Relaxed structures from a DFT study of C on O's site next to interstitial H in HfO2 (Pca21); at a 4-fold site of O

They can include metastable forms, forms that only their symmetry keeps from distorting, and reference structures, such as a clean host or a free molecule. Many lattices were held, and may come from another functional. Learned potentials proposed many of the starting structures, and made any amorphous part.

A supercell with the defect (1 C, 1 H, 32 Hf and 63 O atoms, charge -1), relaxed in r2SCAN:
97
Lattice="10.4922 0 0 0 5.0301 10.1176 5.2461 -10.0602 0" pbc="T T T"
Hf 5.414 -8.868 0.04
Hf 10.661 -8.894 0.008
Hf 8.029 -6.197 0.013
Hf 2.798 -1.166 0.011
Hf 8.035 -1.177 0.021
O 11.861 -5.265 1.228
O 3.985 -4.834 1.189
O 6.624 -5.208 1.259
O 9.256 -4.83 1.26
O 1.402 -0.195 1.275
O 6.647 -0.188 1.266
O 4.023 0.196 1.267
O 9.278 0.182 1.287
O 5.937 -7.881 1.844
O 11.177 -7.907 1.832
O 8.559 -7.175 1.836
O 13.817 -7.208 1.774
O 5.943 -2.859 1.806
O 11.147 -2.872 1.794
O 3.318 -2.152 1.823
O 8.553 -2.16 1.835
Hf 12.934 -3.892 2.435
Hf 10.322 -6.194 2.53
Hf 7.695 -3.871 2.524
Hf 10.323 -1.181 2.541
Hf 2.427 1.193 2.535
Hf 7.704 1.179 2.527
Hf 5.008 -6.123 2.594
Hf 5.067 -1.181 2.55
O 6.551 -5.276 3.801
O 11.675 -5.204 3.782
O 9.103 -4.819 3.793
C 3.859 -4.746 3.835
O 1.213 -0.18 3.79
O 6.474 -0.195 3.788
O 3.843 0.216 3.782
O 9.079 0.184 3.8
O 12.408 -7.9 4.329
O 15.024 -7.255 4.34
O 7.18 -2.869 4.332
O 12.368 -2.802 4.32
O 9.799 -7.186 4.357
H 3.275 -4.036 4.431
O 9.782 -2.155 4.362
O 4.59 -2.089 4.43
O 1.942 2.142 4.391
Hf 10.671 -3.853 5.05
Hf 2.804 -1.159 5.05
Hf 5.418 1.167 5.044
Hf 8.06 -6.2 5.059
Hf 13.3 -6.226 5.079
Hf 5.476 -3.887 5.067
Hf 8.037 -1.17 5.055
Hf 10.667 1.158 5.066
O 6.666 -5.229 6.34
O 11.907 -5.211 6.319
O 9.279 -4.832 6.325
O 6.642 -0.19 6.315
O 11.892 -0.204 6.324
O 4.017 0.22 6.313
O 9.268 0.187 6.327
O 14.547 -4.832 6.423
O 5.964 -2.862 6.93
O 11.192 -2.875 6.894
O 3.309 -2.155 6.885
O 8.566 -2.163 6.886
O 0.697 2.159 6.893
O 5.953 2.17 6.87
O 3.326 2.877 6.901
O 8.588 2.851 6.911
Hf 10.325 -6.196 7.586
Hf 15.572 -6.199 7.625
Hf 7.697 -3.855 7.608
Hf 12.959 -3.87 7.603
Hf 5.067 -1.169 7.566
Hf 10.322 -1.183 7.588
Hf 2.449 1.173 7.579
Hf 7.696 1.166 7.588
O 6.466 -0.205 8.845
O 11.717 -0.196 8.836
O 3.849 0.195 8.82
O 6.468 -5.217 8.876
O 11.713 -5.234 8.855
O 9.096 -4.832 8.858
O 14.326 -4.838 8.906
O 9.087 0.191 8.853
O 7.184 -2.877 9.445
O 12.409 -2.88 9.414
O 4.548 -2.165 9.384
O 9.792 -2.158 9.421
O 1.929 2.154 9.425
O 7.173 2.155 9.406
O 4.55 2.872 9.408
O 9.789 2.865 9.427
Hf 13.294 -1.181 10.087
Hf 5.417 1.169 10.106
Hf 10.652 1.161 10.103

A supercell with the defect (1 C, 1 H, 32 Hf and 63 O atoms, charge -1), relaxed in HSE06:
97
Lattice="10.4922 0 0 0 5.0301 10.1176 5.2461 -10.0602 0" pbc="T T T"
Hf 5.414 -8.863 0.049
Hf 10.661 -8.891 0.015
Hf 8.029 -6.2 0.02
Hf 2.798 -1.168 0.017
Hf 8.035 -1.18 0.028
O 11.873 -5.253 1.231
O 3.995 -4.845 1.195
O 6.639 -5.195 1.262
O 9.268 -4.84 1.264
O 1.416 -0.182 1.278
O 6.661 -0.177 1.269
O 4.037 0.184 1.269
O 9.29 0.173 1.291
O 5.946 -7.87 1.834
O 11.186 -7.896 1.819
O 8.568 -7.186 1.823
O 13.824 -7.218 1.767
O 11.158 -2.859 1.781
O 5.949 -2.849 1.798
O 3.327 -2.163 1.811
O 8.562 -2.17 1.824
Hf 12.936 -3.89 2.443
Hf 10.323 -6.197 2.537
Hf 7.697 -3.868 2.531
Hf 10.323 -1.184 2.548
Hf 2.426 1.199 2.543
Hf 7.704 1.182 2.534
Hf 5.006 -6.125 2.605
Hf 5.066 -1.185 2.559
O 6.543 -5.267 3.805
O 11.663 -5.194 3.782
C 3.851 -4.756 3.844
O 9.092 -4.829 3.795
O 1.2 -0.17 3.794
O 6.461 -0.184 3.791
O 3.829 0.205 3.786
O 9.065 0.172 3.804
O 12.398 -7.89 4.319
O 15.016 -7.266 4.33
O 9.79 -7.196 4.343
O 7.17 -2.86 4.322
O 12.365 -2.796 4.31
O 9.774 -2.167 4.35
H 3.268 -4.04 4.437
O 4.582 -2.098 4.419
O 1.934 2.152 4.38
Hf 8.059 -6.202 5.064
Hf 13.3 -6.234 5.087
Hf 5.474 -3.887 5.07
Hf 10.672 -3.851 5.055
Hf 2.804 -1.165 5.057
Hf 8.037 -1.175 5.063
Hf 5.417 1.171 5.051
Hf 10.667 1.162 5.075
O 6.679 -5.216 6.342
O 11.92 -5.201 6.321
O 9.292 -4.844 6.326
O 6.655 -0.179 6.318
O 11.906 -0.192 6.328
O 4.031 0.207 6.317
O 9.281 0.174 6.331
O 14.559 -4.841 6.431
O 5.973 -2.85 6.917
O 11.201 -2.864 6.88
O 3.317 -2.166 6.875
O 8.576 -2.175 6.874
O 0.707 2.171 6.882
O 5.962 2.181 6.857
O 8.598 2.839 6.9
O 3.335 2.866 6.887
Hf 10.324 -6.2 7.592
Hf 15.572 -6.203 7.633
Hf 12.961 -3.868 7.608
Hf 7.695 -3.85 7.614
Hf 5.067 -1.173 7.575
Hf 10.323 -1.188 7.595
Hf 2.45 1.177 7.586
Hf 7.696 1.169 7.596
O 6.453 -0.192 8.849
O 11.703 -0.185 8.839
O 3.834 0.183 8.825
O 6.455 -5.205 8.88
O 11.7 -5.223 8.857
O 9.083 -4.843 8.86
O 14.313 -4.849 8.91
O 9.073 0.181 8.857
O 7.174 -2.865 9.433
O 12.4 -2.868 9.401
O 4.539 -2.176 9.376
O 9.784 -2.169 9.409
O 1.919 2.166 9.411
O 7.163 2.167 9.395
O 4.54 2.861 9.395
O 9.779 2.854 9.416
Hf 13.293 -1.185 10.095
Hf 5.417 1.173 10.116
Hf 10.651 1.165 10.11

A supercell with the defect (1 C, 1 H, 32 Hf and 63 O atoms, charge -1), relaxed in PBEsol:
97
Lattice="10.4922 0 0 0 5.0301 10.1176 5.2461 -10.0602 0" pbc="T T T"
Hf 5.415 -8.868 0.04
Hf 10.661 -8.896 0.006
Hf 8.03 -6.197 0.011
Hf 2.799 -1.166 0.009
Hf 8.036 -1.176 0.019
O 11.858 -5.271 1.23
O 3.981 -4.831 1.192
O 6.621 -5.211 1.264
O 9.254 -4.829 1.265
O 1.4 -0.198 1.279
O 6.644 -0.191 1.272
O 4.021 0.196 1.272
O 9.275 0.183 1.29
O 5.937 -7.885 1.844
O 11.177 -7.909 1.83
O 8.56 -7.174 1.834
O 13.818 -7.206 1.77
O 5.943 -2.86 1.802
O 11.148 -2.876 1.796
O 3.318 -2.152 1.822
O 8.555 -2.159 1.833
Hf 12.933 -3.897 2.428
Hf 10.322 -6.193 2.529
Hf 7.693 -3.872 2.521
Hf 5.066 -1.181 2.549
Hf 10.322 -1.18 2.538
Hf 2.424 1.192 2.532
Hf 7.703 1.179 2.524
Hf 5.004 -6.116 2.594
O 6.552 -5.277 3.806
O 11.681 -5.208 3.787
O 9.105 -4.817 3.797
C 3.861 -4.742 3.836
O 1.216 -0.185 3.795
O 6.477 -0.198 3.792
O 3.846 0.217 3.787
O 9.082 0.187 3.804
O 12.408 -7.901 4.326
O 15.022 -7.251 4.338
O 7.181 -2.869 4.328
O 12.375 -2.81 4.324
O 9.799 -7.184 4.355
H 3.262 -4.006 4.424
O 9.785 -2.153 4.36
O 4.59 -2.09 4.43
O 1.942 2.14 4.389
Hf 10.673 -3.855 5.048
Hf 2.806 -1.156 5.049
Hf 5.42 1.165 5.041
Hf 8.062 -6.2 5.058
Hf 13.302 -6.223 5.076
Hf 5.48 -3.889 5.065
Hf 8.039 -1.169 5.053
Hf 10.668 1.159 5.063
O 6.664 -5.232 6.345
O 11.904 -5.213 6.324
O 9.277 -4.83 6.33
O 6.641 -0.192 6.319
O 11.891 -0.206 6.329
O 4.016 0.222 6.317
O 9.267 0.189 6.331
O 14.544 -4.829 6.423
O 5.964 -2.864 6.928
O 11.192 -2.877 6.892
O 3.308 -2.152 6.886
O 8.566 -2.162 6.883
O 0.697 2.158 6.891
O 5.953 2.167 6.867
O 3.326 2.879 6.9
O 8.588 2.854 6.91
Hf 10.324 -6.196 7.584
Hf 15.57 -6.198 7.622
Hf 7.695 -3.856 7.606
Hf 12.957 -3.87 7.601
Hf 5.066 -1.168 7.563
Hf 10.321 -1.182 7.586
Hf 2.447 1.172 7.577
Hf 7.695 1.166 7.585
O 6.468 -0.207 8.849
O 11.718 -0.198 8.84
O 3.851 0.196 8.824
O 6.469 -5.218 8.882
O 11.714 -5.236 8.86
O 9.097 -4.832 8.863
O 14.327 -4.837 8.908
O 9.088 0.192 8.857
O 7.184 -2.879 9.443
O 12.408 -2.883 9.413
O 4.548 -2.164 9.382
O 9.792 -2.157 9.418
O 1.928 2.151 9.424
O 7.174 2.153 9.403
O 4.549 2.873 9.406
O 9.789 2.867 9.426
Hf 13.296 -1.182 10.083
Hf 5.419 1.168 10.103
Hf 10.652 1.16 10.101

A supercell with the defect (1 C, 1 H, 32 Hf and 63 O atoms, charge -1), relaxed in RPBE:
97
Lattice="10.4922 0 0 0 5.0301 10.1176 5.2461 -10.0602 0" pbc="T T T"
Hf 5.415 -8.87 0.03
Hf 8.03 -6.195 0.002
Hf 2.799 -1.165 0.001
Hf 8.037 -1.174 0.01
O 11.845 -5.285 1.22
O 3.97 -4.817 1.18
O 6.606 -5.227 1.253
O 9.239 -4.815 1.253
O 1.384 -0.212 1.268
O 6.627 -0.206 1.261
O 4.003 0.212 1.261
O 9.26 0.197 1.278
O 13.802 -7.189 1.791
O 5.928 -2.878 1.82
O 11.129 -2.895 1.817
O 3.3 -2.133 1.845
O 5.92 -7.898 1.863
O 11.16 -7.927 1.852
O 8.544 -7.156 1.856
O 8.537 -2.141 1.853
Hf 12.934 -3.899 2.423
Hf 10.321 -6.191 2.521
Hf 7.692 -3.874 2.512
Hf 5.066 -1.179 2.539
Hf 10.322 -1.178 2.53
Hf 2.425 1.19 2.522
Hf 7.702 1.177 2.516
Hf 5.006 -6.114 2.584
O 6.563 -5.29 3.793
O 11.698 -5.223 3.778
O 9.119 -4.803 3.786
C 3.871 -4.729 3.821
O 1.231 -0.196 3.784
O 6.491 -0.212 3.78
O 3.861 0.231 3.775
O 9.097 0.202 3.793
O 7.198 -2.886 4.348
O 12.381 -2.819 4.34
O 7.18 2.142 4.347
O 9.818 -7.166 4.378
O 15.042 -7.23 4.361
H 3.282 -4.009 4.417
O 9.8 -2.135 4.382
O 1.959 2.123 4.41
O 4.606 -2.076 4.45
Hf 10.672 -3.857 5.04
Hf 2.805 -1.153 5.04
Hf 8.039 -1.167 5.044
Hf 5.421 1.163 5.032
Hf 8.062 -6.199 5.052
Hf 13.303 -6.214 5.062
Hf 5.478 -3.889 5.056
Hf 10.667 1.156 5.054
O 6.649 -5.249 6.334
O 11.888 -5.227 6.314
O 9.261 -4.815 6.319
O 6.626 -0.206 6.307
O 11.875 -0.222 6.317
O 4 0.237 6.306
O 9.251 0.205 6.32
O 14.529 -4.817 6.407
O 5.947 -2.884 6.95
O 11.174 -2.896 6.914
O 3.291 -2.136 6.905
O 8.548 -2.144 6.904
O 0.68 2.14 6.912
O 5.936 2.149 6.889
O 3.308 2.897 6.923
O 8.569 2.874 6.929
Hf 10.326 -6.193 7.575
Hf 15.569 -6.196 7.611
Hf 7.696 -3.861 7.597
Hf 12.956 -3.872 7.593
Hf 5.066 -1.166 7.554
Hf 10.32 -1.18 7.577
Hf 2.447 1.17 7.568
Hf 7.696 1.165 7.575
O 11.73 -5.251 8.85
O 6.484 -0.222 8.837
O 11.733 -0.213 8.829
O 3.867 0.212 8.813
O 9.103 0.205 8.845
O 6.484 -5.234 8.87
O 9.113 -4.818 8.852
O 14.344 -4.822 8.895
O 12.425 -2.901 9.435
O 4.565 -2.147 9.401
O 9.808 -2.139 9.44
O 1.946 2.132 9.446
O 7.192 2.135 9.424
O 4.566 2.891 9.427
O 9.806 2.884 9.445
O 7.202 -2.899 9.465
Hf 10.66 -3.867 10.116
Hf 13.296 -1.179 10.074
Hf 5.42 1.165 10.093
Hf 10.653 1.158 10.094
